Relaxed surfaces of MoY7Si8O28 (P1)

Miller indices refer to the conventional cell with roughly a = 10.0 Å, b = 8.0 Å, c = 7.3 Å, alpha = 90.0°, beta = 108.8°, gamma = 90.0°. A slab's termination, or an adsorbate's site, needn't be the most stable one. Unless it was free, the lattice is the bulk crystal's, which may come from another functional.

A (001) slab (2 Mo, 56 O, 16 Si and 14 Y atoms, net moment 6 μB), relaxed in r2SCAN with the first 32 atoms held:
88
Lattice="8.0414 0 0 -0.0416 10.0279 0 0 0 28.8126" pbc="T T F"
O 5.741 1.006 12.003
O 6.068 5.873 12.058
O 1.906 0.343 12.234
O 2.013 5.411 12.258
Y 7.971 4.468 12.647
Y 4.031 9.524 12.633
Y 4.089 4.437 12.652
Mo -0.023 9.356 12.656
O 6.088 8.384 13.06
O 6.055 3.327 13.186
Si 6.055 1.736 13.439
Si 6.041 6.815 13.452
O 7.443 1.053 13.924
O 4.68 6.243 14.104
O 7.34 6.214 14.191
O 4.789 1.161 14.256
O 0.662 3.827 14.629
O 3.334 3.848 14.628
O 0.627 8.836 14.556
O 3.298 8.862 14.601
Si 2.004 3.255 15.313
Si 1.962 8.259 15.262
O 1.964 6.701 15.633
O 2.032 1.69 15.661
Y 0.061 0.567 16.038
Y 3.941 5.586 16.093
Y 3.971 0.501 16.161
Y 0.032 5.565 16.163
O 5.993 4.631 16.525
O 6.057 9.594 16.461
O 1.984 4.167 16.723
O 1.916 9.15 16.68
O 0.57 1.233 7.812
O 3.353 1.294 7.792
O 0.576 6.311 7.838
O 3.353 6.294 7.801
Si 1.978 0.662 8.312
Si 1.969 5.69 8.328
O 1.988 4.094 8.685
O 1.959 9.099 8.684
Y 0.112 2.848 9.233
Y 3.85 7.858 9.239
Y 3.851 2.812 9.272
Y 0.108 7.875 9.289
O 6.04 1.965 9.552
O 5.999 7.008 9.601
O 1.981 1.503 9.834
O 1.974 6.539 9.855
O 7.379 4.753 10.241
O 4.674 9.723 10.185
O 4.657 4.727 10.295
Si 6.032 0.596 10.43
Si 6.017 5.596 10.394
O 7.388 9.796 10.5
Si 1.916 1.753 11.462
O 0.578 2.646 11.544
Si 2.008 6.804 11.478
O 3.294 2.591 11.63
O 0.625 7.651 11.61
O 3.371 7.662 11.581
O 7.373 2.394 17.111
O 4.672 7.381 17.128
O 4.638 2.364 17.231
Si 6.005 3.228 17.289
O 7.392 7.401 17.425
Si 6.002 8.268 17.358
O 0.587 0.314 18.428
Si 2.002 4.449 18.384
Si 1.875 9.441 18.353
O 3.287 0.255 18.541
O 0.608 5.27 18.483
O 3.346 5.323 18.5
O 6.054 3.481 18.916
O 5.683 8.726 18.872
O 1.872 8.021 19.147
O 2.019 3.04 19.187
Y 7.897 2.187 19.5
Mo 7.941 7.068 19.473
Y 4.094 7.225 19.531
Y 4.174 2.18 19.551
O 6.1 6.002 19.958
O 6.068 0.914 20.216
Si 6.072 4.412 20.389
Si 6.004 9.312 20.411
O 7.452 8.609 20.671
O 7.436 3.782 20.934
O 4.657 3.855 20.901
O 4.715 8.645 21.093

A (1-10) slab (2 Mo, 56 O, 16 Si and 14 Y atoms, net moment 6 μB), relaxed in r2SCAN with the first 38 atoms held:
88
Lattice="7.2997 0 0 3.2254 12.4158 0 0 0 28.6698" pbc="T T F"
Y 7.464 4.466 11.96
Si 9.093 7.484 11.994
Y 9.05 10.582 12.015
Si 5.593 1.725 12.372
O 2.25 3.97 12.493
O 7.97 8.568 12.503
O 5.356 8.283 12.713
O 5.421 0.203 12.865
O 4.125 2.357 12.853
O 6.682 10.61 12.856
O 6.797 2.536 13.059
Si 6.635 9.06 13.312
O 2.478 6.964 13.369
Y 3.075 0.223 13.617
Si 3.085 3.351 13.722
Y 4.637 6.371 13.723
O 6.991 5.648 13.795
O 9.83 9.975 14.192
O 4.207 12.176 14.2
O 2.249 2.231 14.521
O 3.922 4.379 14.624
O 6.966 8.775 14.875
Si 3.409 11.044 15.029
Y 7.491 1.805 15.156
Mo 9.138 8.125 15.16
Si 7.2 5.461 15.377
O 3.806 7.616 15.572
O 7.024 11.9 15.675
O 5.202 1.808 15.892
O 7.104 3.928 15.891
O 5.717 6.035 15.917
O 9.695 12.051 15.918
O 8.415 6.278 16.072
O 4.307 10.459 16.233
Si 5 0.283 16.384
Y 4.785 3.866 16.724
Si 4.665 6.998 16.795
Y 6.384 9.971 16.772
O 7.753 5.012 7.965
O 7.608 11.909 7.964
O 6.391 2.528 8.263
Si 7.247 3.734 8.849
Mo 5.705 0.696 9.094
Y 7.352 6.798 9.063
O 7.079 9.167 9.066
Si 7.167 10.817 9.092
O 0.331 0.459 9.637
O 3.656 4.664 9.721
O 5.607 11.092 9.67
O 5.212 6.994 9.783
O 6.335 4.754 9.913
O 1.024 3.333 10.034
O 8.281 11.321 10.192
Si 4.882 5.455 10.299
Y 3.031 2.813 10.64
Si 4.607 12.129 10.563
Y 4.837 9.056 10.663
O 5.385 1.934 10.773
O 8.3 6.433 11.052
O 2.768 8.453 11.131
O 2.329 0.705 11.435
O 3.87 10.945 11.426
O 5.039 5.337 11.905
O 8.678 9.152 16.853
O 0.909 1.347 17.36
O 2.639 3.47 17.352
O 3.839 5.925 17.67
O 5.563 7.987 17.687
O 5.217 0.102 17.991
Y 1.724 5.407 18.038
Y 3.504 11.607 18.038
Si 1.786 2.393 18.248
Si 8.902 8.981 18.463
O 5.438 3.197 18.589
O 5.486 11.078 18.699
O 7.45 9.637 18.902
O 8.069 3.516 18.985
O 8.635 7.429 18.953
O 2.834 9.794 18.998
O 2.688 1.727 19.365
Si 6.534 3.704 19.689
Y 6.448 7.557 19.689
O 6.581 5.352 19.765
Y 4.668 1.264 19.875
Si 6.45 10.575 19.94
O 7.268 11.737 20.639
O 5.871 9.305 20.762
O 6.219 2.659 20.856

A (110) slab (2 Mo, 56 O, 16 Si and 14 Y atoms, net moment 6 μB), relaxed in r2SCAN with the first 38 atoms held:
88
Lattice="7.2997 0 0 3.2711 12.4577 0 0 0 28.513" pbc="T T F"
Si 1.416 2.352 11.858
Y 3.075 5.352 11.897
Y 4.66 11.677 11.974
Si 5 8.092 12.292
O 8.281 5.852 12.45
O 5.167 1.521 12.45
O 2.469 1.328 12.665
O 7.014 11.629 12.698
O 5.083 9.622 12.785
O 6.469 7.527 12.854
O 3.798 7.262 12.964
Si 3.952 0.701 13.143
O 7.899 2.948 13.108
Y 7.487 9.625 13.564
Y 5.825 3.436 13.664
Si 7.483 6.485 13.702
O 3.457 4.27 13.774
O 9.572 10.069 14.14
O 3.944 12.239 14.086
O 8.381 7.576 14.476
O 6.605 5.483 14.619
O 3.856 0.957 14.739
Y 1.537 1.769 14.937
Y 3.159 8.028 15.046
Si 3.108 11.181 14.953
Si 3.41 4.466 15.377
O 6.824 2.298 15.569
O 6.82 10.393 15.648
O 4.745 3.586 15.73
O 5.484 8.047 15.827
O 4.148 10.161 15.79
O 3.741 5.961 15.915
O 2.131 3.747 16.046
O 9.572 11.786 16.188
Si 5.616 9.582 16.336
Mo 5.913 6.135 16.602
Si 5.868 2.907 16.716
Y 7.514 12.341 16.713
O 2.609 4.68 7.906
O 6.184 10.384 7.914
O 3.972 7.149 8.083
O 3.02 0.735 8.617
Si 3.183 5.938 8.741
Y 4.556 9.107 8.841
Y 3.184 2.882 8.938
Si 6.377 11.602 8.941
O 2.567 9.697 9.325
O 7.916 11.551 9.738
O 5.336 2.737 9.796
O 4.186 4.993 9.764
O 6.856 5.125 9.755
O 2.203 6.456 9.975
O 5.263 11.15 10.055
Si 5.607 4.309 10.265
Si 8.907 10.334 10.415
Mo 5.858 0.779 10.633
Y 7.519 6.984 10.625
O 5.239 7.916 10.692
O 0.496 1.32 11.023
O 2.293 3.333 10.951
O 8.096 9.235 11.296
O 9.772 11.41 11.343
O 5.365 4.505 11.863
O 1.983 0.707 16.76
O 7.919 6.421 17.222
O 2.401 8.512 17.22
O 6.576 4.128 17.519
O 5.08 1.876 17.675
O 5.36 9.768 17.93
Y 1.424 4.449 17.985
Y 3.034 10.649 17.983
Si 8.829 7.471 18.108
Si 1.696 0.851 18.355
O 5.247 6.66 18.411
O 8.37 11.221 18.65
O 1.905 2.417 18.848
O 2.554 6.313 18.779
O 0.467 0.02 18.868
O 3.142 0.224 18.852
O 7.97 8.135 19.261
Si 4.106 6.143 19.476
Y 4.112 2.303 19.619
O 4.052 4.512 19.661
Y 5.98 8.606 19.766
Si 7.403 11.735 19.887
O 4.389 7.226 20.624
O 6.589 10.551 20.56
O 4.706 0.55 20.709

A (011) slab (2 Mo, 56 O, 16 Si and 14 Y atoms, net moment 6 μB), relaxed in r2SCAN with the first 32 atoms held:
88
Lattice="10.028 0 0 -2.3311 10.5916 0 0 0 25.9775" pbc="T T F"
Si 1.744 0.889 10.995
Si 6.824 0.892 11.009
O 0.314 8.292 11.209
O 5.309 8.293 11.33
Y 5.603 4.211 11.639
Y 0.518 4.249 11.696
Y 2.137 9.503 11.651
Mo 7.025 9.458 11.702
Si -0.588 7.227 12.006
Si 4.467 7.149 12.115
O 1.055 0.156 12.266
O 6.216 0.391 12.415
O 8.032 7.748 12.615
O 3.072 7.667 12.717
O 7.408 4.318 12.893
O 2.377 4.418 12.968
O 0.233 6.292 13.043
O 5.317 6.186 13.084
O -0.426 2.834 13.309
O 4.64 2.94 13.302
O 1.493 10.242 13.63
O 6.502 10.206 13.565
Si 3.241 3.438 13.918
Si 8.26 3.45 13.957
Y 0.566 1.035 14.297
Y 7.176 6.368 14.328
Y 5.565 1.123 14.387
Y 2.089 6.354 14.367
O 2.409 2.274 14.656
O 7.401 2.442 14.894
O 8.679 4.688 14.943
Si 5.92 9.656 14.969
O 4.853 0.256 7.807
O 9.58 0.128 7.854
O -0.668 8.805 7.969
O 4.562 8.921 8.133
O -1.175 5.902 8.323
O 3.908 5.982 8.391
Si -1.837 9.649 8.612
Si 3.225 9.624 8.59
Y 0.418 7.302 9.051
Y 9.532 1.757 9.248
Y 5.519 7.311 9.151
Y 4.49 1.752 9.294
O 2.206 8.609 9.357
O 1.21 0.225 9.617
Si 8.295 5.226 9.641
Si 3.293 5.261 9.666
O 7.359 8.713 9.699
O 8.903 3.741 9.94
O 3.9 3.757 9.92
O 1.713 5.396 9.979
O 6.722 5.395 9.976
O 3.582 10.534 10.024
O 6.287 2.351 10.548
O 8.408 0.652 10.805
O 1.139 2.371 10.767
O -0.869 6.08 10.835
O 3.36 0.814 10.932
O 4.177 6.07 10.888
Si 0.923 9.687 15.011
O 3.524 4.505 15.158
O 4.348 9.834 15.22
O -0.656 9.828 15.255
O 1.486 8.221 15.43
O 6.503 8.213 15.415
O 9.122 0.048 15.947
O 4.13 0.021 16.042
O 6.033 5.102 15.987
O 0.963 5.193 16.118
O 3.873 6.819 16.068
O -1.232 6.821 16.242
Si -0.641 5.296 16.333
Si 4.461 5.309 16.346
O 0.46 1.994 16.556
O 5.47 1.993 16.575
Y -1.848 8.833 16.796
Y 3.208 8.786 16.767
Mo 7.16 3.227 16.882
Y 2.264 3.275 16.894
Si 9.456 1.014 17.342
Si 4.534 0.958 17.44
O 8.711 4.425 17.492
O 3.854 4.641 17.65
O 8.1 1.702 17.804
O 3.211 1.653 17.945
O 2.947 10.348 18.214
O -2.247 10.404 18.198
